Relaxed structures from a DFT study of Cu on Ge's site at the 30° Shockley partial in Ge (Fd-3m)

They can include metastable forms and reference structures, such as a clean host or a free molecule. Learned potentials proposed many of the starting structures, and made any amorphous part.

The defect in the dipole's cell (CuGe575, charge +1), relaxed in r2SCAN:
576
Lattice="21.4749 -19.7064 0.976 20.3655 19.7064 -0.8394 0 0 16.0607" pbc="T T T"
Ge 12.512 9.423 -0.33
Ge 28.774 10.247 -0.291
Ge 17.222 6.144 -0.163
Ge 26.495 6.96 -0.198
Ge 19.523 9.418 -0.154
Ge 26.472 9.411 -0.207
Ge 14.852 10.232 -0.213
Ge 21.843 10.234 -0.153
Ge 14.879 12.703 -0.188
Ge 24.167 13.514 -0.153
Ge 21.943 2.861 -0.052
Ge 17.278 3.684 -0.092
Ge 24.247 3.683 -0.083
Ge 24.188 6.139 -0.141
Ge 19.544 6.957 -0.137
Ge 21.852 12.695 -0.122
Ge 17.217 13.515 -0.129
Ge 24.205 15.972 -0.083
Ge 17.281 15.979 -0.048
Ge 19.618 16.808 -0.03
Ge 19.751 -0.415 0.091
Ge 15.199 0.404 0.076
Ge 22.052 0.404 0.068
Ge 19.895 -2.873 0.199
Ge 12.933 -0.429 0.155
Ge 12.971 -2.903 0.287
Ge 26.893 -2.864 0.279
Ge 29.338 -6.943 0.443
Ge 10.749 -6.305 0.455
Ge 10.741 -3.897 0.455
Ge 31.691 -3.633 0.509
Ge 8.411 -7.026 0.575
Ge 31.677 -6.115 0.563
Ge 6.141 -2.894 0.694
Ge 34.045 -2.856 0.897
Ge 6.204 -0.408 0.87
Ge 3.947 0.433 0.969
Ge 41.284 -0.424 1.099
Ge 38.991 0.413 1.158
Ge 4.23 2.891 1.2
Ge 34.241 -0.4 1.333
Ge 6.599 3.692 1.28
Ge 6.646 6.16 1.371
Ge 34.551 3.753 1.481
Ge 34.581 6.194 1.531
Ge 8.995 6.943 1.585
Ge 32.246 2.974 1.688
Ge 29.959 6.988 1.651
Ge 29.944 9.433 1.681
Ge 11.35 10.259 1.657
Ge 9.598 -0.653 1.792
Ge 11.432 2.811 1.755
Ge 13.753 3.67 1.835
Ge 27.717 3.663 1.821
Ge 13.709 6.137 1.751
Ge 27.669 6.128 1.785
Ge 16.038 6.956 1.829
Ge 16.027 9.421 1.808
Ge 25.313 10.227 1.809
Ge 25.313 12.679 1.836
Ge 18.457 2.862 1.94
Ge 25.414 2.863 1.928
Ge 20.77 3.679 1.943
Ge 20.711 6.138 1.88
Ge 23.025 6.954 1.866
Ge 23.001 9.411 1.851
Ge 18.355 10.235 1.851
Ge 18.373 12.699 1.882
Ge 20.699 13.518 1.894
Ge 23.074 16.81 1.947
Ge 30.045 -0.409 1.961
Ge 20.754 15.979 1.972
Ge 16.287 -0.42 2.137
Ge 23.233 -0.419 2.081
Ge 11.748 0.383 2.136
Ge 18.587 0.405 2.096
Ge 25.519 0.409 2.057
Ge 18.755 -16.821 2.186
Ge 21.078 -15.987 2.165
Ge 21.137 -13.527 2.248
Ge 21.075 -3.69 2.217
Ge 16.425 -2.879 2.229
Ge 23.387 -2.874 2.224
Ge 16.521 -12.696 2.302
Ge 23.463 -12.707 2.265
Ge 16.527 -10.243 2.331
Ge 23.484 -10.244 2.301
Ge 18.838 -9.423 2.294
Ge 18.817 -6.966 2.283
Ge 25.804 -6.965 2.333
Ge 14.175 -6.171 2.346
Ge 21.131 -6.148 2.275
Ge 14.13 -3.713 2.292
Ge 28.093 -3.677 2.332
Ge 32.204 0.618 2.332
Ge 11.897 -9.473 2.448
Ge 25.812 -9.429 2.351
Ge 28.132 -6.142 2.42
Ge 9.582 -3.011 2.429
Ge 30.418 -2.82 2.423
Ge 30.493 -10.277 2.52
Ge 11.883 -7.03 2.474
Ge 32.849 -6.966 2.597
Ge 7.256 -6.219 2.602
Ge 7.276 -3.778 2.648
Ge 35.195 -6.173 2.789
Ge 7.576 0.378 2.797
Ge 35.249 -3.705 2.879
Ge 37.611 -2.901 2.946
Ge 2.83 -0.423 2.966
Ge 0.543 0.419 3.027
Ge 37.883 -0.44 3.162
Ge 35.62 0.392 3.254
Ge 7.798 2.827 3.27
Ge 35.692 2.877 3.436
Ge 10.173 6.083 3.629
Ge 33.428 7.002 3.558
Ge 10.169 3.585 3.688
Ge 31.096 3.869 3.665
Ge 31.091 6.278 3.676
Ge 12.509 6.935 3.734
Ge 12.514 9.419 3.693
Ge 28.791 10.231 3.719
Ge 28.864 2.875 3.842
Ge 26.509 6.955 3.803
Ge 26.48 9.411 3.801
Ge 14.851 10.235 3.805
Ge 14.875 12.708 3.835
Ge 14.947 2.854 3.888
Ge 17.271 3.676 3.927
Ge 24.252 3.684 3.932
Ge 17.215 6.139 3.854
Ge 24.197 6.14 3.871
Ge 19.538 6.954 3.88
Ge 19.522 9.417 3.861
Ge 21.843 10.235 3.861
Ge 21.858 12.697 3.89
Ge 17.213 13.515 3.894
Ge 24.176 13.518 3.858
Ge 24.226 15.978 3.926
Ge 28.905 0.402 3.98
Ge 21.948 2.862 3.962
Ge 17.272 15.979 3.981
Ge 19.607 16.807 3.994
Ge 19.786 -0.414 4.1
Ge 26.637 -0.417 4.097
Ge 15.077 0.4 4.128
Ge 22.079 0.405 4.081
Ge 22.216 -16.816 4.168
Ge 17.627 -15.985 4.216
Ge 24.555 -15.984 4.191
Ge 17.598 -3.696 4.238
Ge 19.902 -2.872 4.214
Ge 12.767 -0.455 4.234
Ge 17.671 -13.526 4.291
Ge 24.619 -13.522 4.277
Ge 19.985 -12.703 4.264
Ge 26.959 -12.711 4.345
Ge 19.997 -10.243 4.299
Ge 15.369 -9.428 4.348
Ge 22.316 -9.426 4.305
Ge 15.349 -6.975 4.342
Ge 22.299 -6.966 4.293
Ge 17.655 -6.153 4.292
Ge 24.621 -6.153 4.324
Ge 24.566 -3.694 4.258
Ge 12.974 -2.905 4.31
Ge 26.882 -2.866 4.302
Ge 13.069 -10.271 4.426
Ge 26.987 -10.241 4.373
Ge 29.326 -9.429 4.499
Ge 29.336 -6.945 4.454
Ge 10.703 -6.178 4.478
Ge 10.684 -3.713 4.487
Ge 31.683 -3.602 4.497
Ge 8.408 -7.026 4.59
Ge 31.676 -6.096 4.556
Ge 6.185 -2.924 4.7
Ge 6.399 -0.456 4.817
Ge 34.076 -2.864 4.879
Ge 4.096 0.411 4.934
Ge 32.296 0.624 4.906
Ge 34.441 -0.427 5.238
Ge 41.23 -0.425 5.159
Ge 38.943 0.414 5.229
Ge 4.253 2.88 5.204
Ge 6.613 3.684 5.275
Ge 6.655 6.154 5.377
Ge 34.581 3.768 5.462
Ge 34.592 6.206 5.541
Ge 32.286 2.979 5.577
Ge 9.001 6.943 5.596
Ge 29.954 7.015 5.721
Ge 29.944 9.451 5.725
Ge 11.344 10.275 5.668
Ge 11.4 2.794 5.785
Ge 27.707 3.7 5.849
Ge 13.698 6.124 5.773
Ge 27.66 6.155 5.812
Ge 16.031 6.947 5.846
Ge 16.025 9.414 5.822
Ge 25.312 10.226 5.818
Ge 30.256 -0.371 5.92
Ge 25.413 2.867 5.947
Ge 13.735 3.651 5.857
Ge 20.714 6.139 5.893
Ge 23.028 6.955 5.878
Ge 23 9.411 5.864
Ge 18.355 10.229 5.866
Ge 18.379 12.693 5.895
Ge 25.307 12.676 5.852
Ge 20.704 13.516 5.906
Ge 18.462 2.863 5.954
Ge 20.773 3.68 5.957
Ge 20.764 15.977 5.98
Ge 23.087 16.81 5.954
Ge 16.327 -0.42 6.109
Ge 23.224 -0.417 6.118
Ge 18.619 0.408 6.089
Ge 25.514 0.411 6.098
Ge 18.752 -16.818 6.211
Ge 21.075 -15.983 6.189
Ge 21.073 -3.688 6.237
Ge 16.432 -2.879 6.238
Ge 23.385 -2.872 6.246
Ge 21.136 -13.522 6.267
Ge 16.531 -12.687 6.311
Ge 23.461 -12.699 6.284
Ge 16.531 -10.235 6.347
Ge 23.486 -10.236 6.317
Ge 18.842 -9.419 6.312
Ge 18.818 -6.962 6.304
Ge 25.813 -6.954 6.348
Ge 21.131 -6.147 6.295
Ge 14.138 -3.714 6.314
Ge 28.108 -3.656 6.349
Ge 11.574 0.358 6.258
Ge 11.9 -9.468 6.438
Ge 25.816 -9.42 6.369
Ge 11.889 -7.029 6.439
Ge 14.183 -6.17 6.355
Ge 28.145 -6.128 6.432
Ge 30.443 -2.8 6.425
Ge 30.493 -10.276 6.535
Ge 32.834 -6.943 6.611
Ge 7.249 -6.226 6.623
Ge 9.55 -3 6.577
Ge 7.254 -3.788 6.697
Ge 35.183 -6.163 6.81
Ge 35.225 -3.693 6.906
Ge 2.899 -0.421 6.928
Ge 7.39 0.416 6.921
Ge 37.585 -2.89 6.968
Ge 0.611 0.42 7.001
Ge 37.753 -0.419 7.221
Ge 9.527 -0.647 7.253
Ge 35.454 0.445 7.327
Ge 7.761 2.85 7.304
Ge 35.655 2.913 7.461
Ge 10.163 6.089 7.649
Ge 33.435 7.008 7.572
Ge 10.15 3.594 7.71
Ge 31.156 3.707 7.663
Ge 31.138 6.166 7.68
Ge 12.502 6.942 7.749
Ge 12.509 9.429 7.704
Ge 28.776 10.249 7.74
Ge 26.492 6.975 7.82
Ge 26.47 9.422 7.815
Ge 14.851 10.233 7.817
Ge 14.878 12.703 7.842
Ge 29.069 0.447 7.946
Ge 14.962 2.853 7.9
Ge 28.868 2.894 7.852
Ge 17.277 3.684 7.94
Ge 24.247 3.685 7.948
Ge 17.222 6.145 7.869
Ge 24.19 6.142 7.888
Ge 19.544 6.957 7.894
Ge 19.524 9.418 7.878
Ge 21.844 10.234 7.878
Ge 21.852 12.695 7.908
Ge 17.217 13.515 7.902
Ge 24.168 13.512 7.877
Ge 24.206 15.971 7.948
Ge 21.945 2.862 7.978
Ge 17.282 15.978 7.983
Ge 19.619 16.808 8
Ge 19.763 -0.413 8.132
Ge 26.766 -0.402 8.075
Ge 15.197 0.403 8.11
Ge 22.07 0.406 8.116
Ge 22.233 -16.814 8.176
Ge 17.612 -15.984 8.237
Ge 24.57 -15.985 8.196
Ge 19.903 -2.87 8.235
Ge 12.932 -0.43 8.187
Ge 17.665 -13.523 8.309
Ge 24.627 -13.522 8.286
Ge 19.982 -12.702 8.282
Ge 20.001 -10.24 8.316
Ge 22.321 -9.42 8.322
Ge 22.309 -6.958 8.309
Ge 17.649 -6.148 8.311
Ge 24.632 -6.142 8.341
Ge 17.596 -3.689 8.257
Ge 24.582 -3.68 8.274
Ge 12.971 -2.902 8.318
Ge 26.905 -2.855 8.323
Ge 26.967 -12.715 8.355
Ge 13.056 -10.249 8.443
Ge 26.991 -10.242 8.388
Ge 15.366 -9.429 8.365
Ge 15.341 -6.976 8.361
Ge 29.327 -9.423 8.514
Ge 29.332 -6.938 8.474
Ge 10.75 -6.304 8.486
Ge 10.741 -3.896 8.486
Ge 31.661 -3.576 8.536
Ge 8.412 -7.025 8.606
Ge 31.665 -6.076 8.579
Ge 6.142 -2.895 8.725
Ge 34.044 -2.841 8.909
Ge 6.202 -0.408 8.901
Ge 3.945 0.433 9.001
Ge 41.294 -0.425 9.134
Ge 39.006 0.415 9.195
Ge 4.231 2.891 9.232
Ge 34.286 -0.392 9.334
Ge 6.599 3.694 9.311
Ge 6.647 6.162 9.403
Ge 34.564 3.768 9.51
Ge 34.59 6.206 9.562
Ge 8.995 6.949 9.617
Ge 32.256 3.011 9.717
Ge 29.965 7.005 9.694
Ge 29.948 9.444 9.718
Ge 11.343 10.282 9.684
Ge 9.596 -0.654 9.822
Ge 11.431 2.811 9.785
Ge 27.701 3.737 9.847
Ge 13.709 6.138 9.781
Ge 27.662 6.179 9.812
Ge 16.026 9.423 9.838
Ge 25.315 10.226 9.84
Ge 13.751 3.671 9.866
Ge 20.712 6.138 9.911
Ge 16.038 6.958 9.86
Ge 23.026 6.954 9.897
Ge 23.002 9.411 9.881
Ge 18.355 10.236 9.881
Ge 18.373 12.7 9.913
Ge 25.313 12.677 9.866
Ge 20.698 13.518 9.925
Ge 18.459 2.863 9.971
Ge 25.423 2.872 9.955
Ge 20.772 3.679 9.975
Ge 20.752 15.979 10.003
Ge 23.074 16.808 9.978
Ge 23.296 -0.406 10.119
Ge 30.082 -0.35 10.061
Ge 18.589 0.407 10.129
Ge 25.614 0.42 10.096
Ge 18.762 -16.818 10.217
Ge 21.083 -15.985 10.197
Ge 16.288 -0.419 10.169
Ge 11.745 0.383 10.166
Ge 21.14 -13.524 10.28
Ge 16.53 -12.686 10.332
Ge 23.466 -12.702 10.297
Ge 23.488 -10.238 10.333
Ge 18.845 -9.415 10.326
Ge 18.826 -6.958 10.316
Ge 21.142 -6.139 10.309
Ge 14.131 -3.711 10.324
Ge 21.09 -3.68 10.253
Ge 16.426 -2.877 10.261
Ge 23.409 -2.862 10.267
Ge 32.263 0.646 10.283
Ge 16.534 -10.234 10.363
Ge 25.817 -9.42 10.384
Ge 25.813 -6.953 10.368
Ge 14.177 -6.167 10.378
Ge 28.108 -3.656 10.38
Ge 11.901 -9.464 10.482
Ge 11.885 -7.024 10.506
Ge 28.14 -6.126 10.455
Ge 9.582 -3.011 10.46
Ge 30.421 -2.778 10.483
Ge 30.492 -10.269 10.553
Ge 32.836 -6.931 10.627
Ge 7.256 -6.22 10.633
Ge 7.276 -3.78 10.679
Ge 35.191 -6.167 10.814
Ge 7.575 0.378 10.828
Ge 35.24 -3.702 10.902
Ge 37.606 -2.9 10.972
Ge 2.83 -0.424 11.001
Ge 0.543 0.419 11.063
Ge 37.889 -0.442 11.193
Ge 35.621 0.386 11.288
Ge 7.798 2.827 11.3
Ge 35.69 2.868 11.464
Ge 33.436 7.01 11.59
Ge 10.169 3.587 11.718
Ge 31.11 3.878 11.712
Ge 10.173 6.085 11.659
Ge 31.107 6.283 11.714
Ge 12.512 9.427 11.716
Ge 28.852 2.96 11.844
Ge 12.508 6.94 11.76
Ge 26.508 6.963 11.845
Ge 26.479 9.415 11.837
Ge 14.849 10.24 11.834
Ge 28.791 10.232 11.755
Ge 14.948 2.854 11.917
Ge 17.216 6.14 11.884
Ge 24.199 6.14 11.901
Ge 19.539 6.955 11.91
Ge 19.523 9.417 11.891
Ge 21.843 10.234 11.892
Ge 14.869 12.714 11.864
Ge 21.858 12.696 11.92
Ge 17.209 13.517 11.924
Ge 24.177 13.515 11.89
Ge 21.954 2.864 11.991
Ge 17.271 3.678 11.956
Ge 24.258 3.683 11.964
Ge 17.266 15.98 12.01
Ge 24.226 15.976 11.957
Ge 19.602 16.807 12.024
Ge 19.799 -0.412 12.124
Ge 22.099 0.408 12.104
Ge 29.053 0.55 12.121
Ge 22.217 -16.814 12.2
Ge 17.625 -15.986 12.246
Ge 24.557 -15.982 12.223
Ge 19.905 -2.869 12.244
Ge 26.769 -0.368 12.165
Ge 15.074 0.4 12.156
Ge 17.671 -13.527 12.323
Ge 24.621 -13.519 12.308
Ge 19.987 -12.699 12.296
Ge 20.002 -10.237 12.331
Ge 22.324 -9.414 12.337
Ge 22.314 -6.951 12.326
Ge 17.657 -6.15 12.323
Ge 17.601 -3.693 12.268
Ge 24.608 -3.663 12.3
Ge 12.972 -2.904 12.34
Ge 12.765 -0.455 12.264
Ge 26.96 -12.705 12.376
Ge 26.991 -10.233 12.405
Ge 15.372 -9.424 12.38
Ge 15.352 -6.972 12.373
Ge 24.64 -6.128 12.361
Ge 26.939 -2.824 12.366
Ge 13.075 -10.265 12.459
Ge 29.328 -9.416 12.532
Ge 29.344 -6.928 12.492
Ge 10.702 -6.177 12.51
Ge 10.684 -3.712 12.518
Ge 8.408 -7.025 12.623
Ge 31.673 -6.059 12.599
Ge 31.664 -3.549 12.596
Ge 6.185 -2.925 12.731
Ge 6.399 -0.457 12.848
Ge 32.185 0.479 12.808
Ge 34.081 -2.867 12.906
Ge 4.097 0.411 12.966
Ge 34.398 -0.429 13.248
Ge 41.222 -0.426 13.194
Ge 4.253 2.88 13.235
Ge 38.929 0.412 13.268
Ge 6.614 3.684 13.306
Ge 6.656 6.155 13.406
Ge 34.539 3.718 13.484
Ge 32.248 2.851 13.596
Ge 34.573 6.17 13.57
Ge 9.001 6.943 13.625
Ge 11.346 10.273 13.696
Ge 11.4 2.794 13.815
Ge 13.698 6.125 13.799
Ge 29.956 7.004 13.757
Ge 29.945 9.444 13.758
Ge 13.735 3.652 13.885
Ge 27.714 3.7 13.894
Ge 20.714 6.139 13.923
Ge 27.661 6.152 13.854
Ge 16.031 6.949 13.875
Ge 23.028 6.954 13.908
Ge 16.024 9.416 13.851
Ge 23 9.41 13.895
Ge 18.355 10.23 13.895
Ge 25.313 10.223 13.856
Ge 18.377 12.695 13.925
Ge 25.307 12.674 13.887
Ge 20.703 13.516 13.936
Cu 30.266 -0.336 13.953
Ge 18.463 2.864 13.982
Ge 25.419 2.865 13.98
Ge 20.775 3.68 13.986
Ge 20.761 15.977 14.01
Ge 23.085 16.809 13.984
Ge 16.326 -0.42 14.133
Ge 23.236 -0.414 14.141
Ge 18.617 0.408 14.109
Ge 25.53 0.408 14.13
Ge 18.748 -16.819 14.243
Ge 21.073 -15.981 14.22
Ge 21.137 -13.519 14.298
Ge 16.515 -12.708 14.342
Ge 23.464 -12.691 14.314
Ge 23.494 -10.225 14.348
Ge 18.835 -9.426 14.342
Ge 18.815 -6.967 14.334
Ge 21.13 -6.148 14.325
Ge 14.137 -3.715 14.344
Ge 21.075 -3.689 14.265
Ge 16.43 -2.879 14.266
Ge 23.388 -2.869 14.275
Ge 11.574 0.358 14.288
Ge 16.523 -10.25 14.377
Ge 25.828 -9.401 14.4
Ge 25.837 -6.927 14.382
Ge 14.181 -6.171 14.385
Ge 28.217 -3.581 14.402
Ge 11.899 -9.47 14.469
Ge 11.888 -7.031 14.47
Ge 28.174 -6.077 14.47
Ge 30.494 -10.275 14.564
Ge 32.835 -6.946 14.637
Ge 9.549 -3 14.608
Ge 30.562 -2.611 14.575
Ge 7.248 -6.225 14.655
Ge 7.254 -3.787 14.728
Ge 35.18 -6.161 14.844
Ge 35.222 -3.692 14.939
Ge 37.579 -2.892 15.001
Ge 2.897 -0.422 14.957
Ge 0.608 0.419 15.032
Ge 7.392 0.416 14.951
Ge 9.528 -0.647 15.284
Ge 37.715 -0.42 15.252
Ge 7.762 2.85 15.334
Ge 35.397 0.434 15.358
Ge 35.637 2.899 15.488
Ge 33.421 6.984 15.599
Ge 10.152 3.593 15.74
Ge 31.136 3.637 15.68
Ge 10.164 6.088 15.678
Ge 31.131 6.116 15.707
Ge 12.503 6.938 15.777
Ge 29.021 0.292 15.852
Ge 28.861 2.783 15.869
Ge 14.962 2.854 15.929
Ge 26.714 -0.411 16.148
Ge 22.232 -16.815 16.207
Ge 24.569 -15.985 16.225
Ge 17.597 -15.992 16.265
Ge 17.657 -13.532 16.339
Ge 24.627 -13.523 16.315
Ge 19.976 -12.707 16.312
Ge 19.996 -10.246 16.345
Ge 22.303 -6.966 16.337
Ge 17.643 -6.154 16.339
Ge 17.59 -3.694 16.284
Ge 24.577 -3.693 16.299
Ge 26.966 -12.716 16.384
Ge 26.991 -10.243 16.416
Ge 15.358 -9.441 16.394
Ge 22.316 -9.426 16.351
Ge 15.335 -6.984 16.39
Ge 24.625 -6.149 16.369
Ge 13.048 -10.267 16.471
Ge 29.326 -9.428 16.543
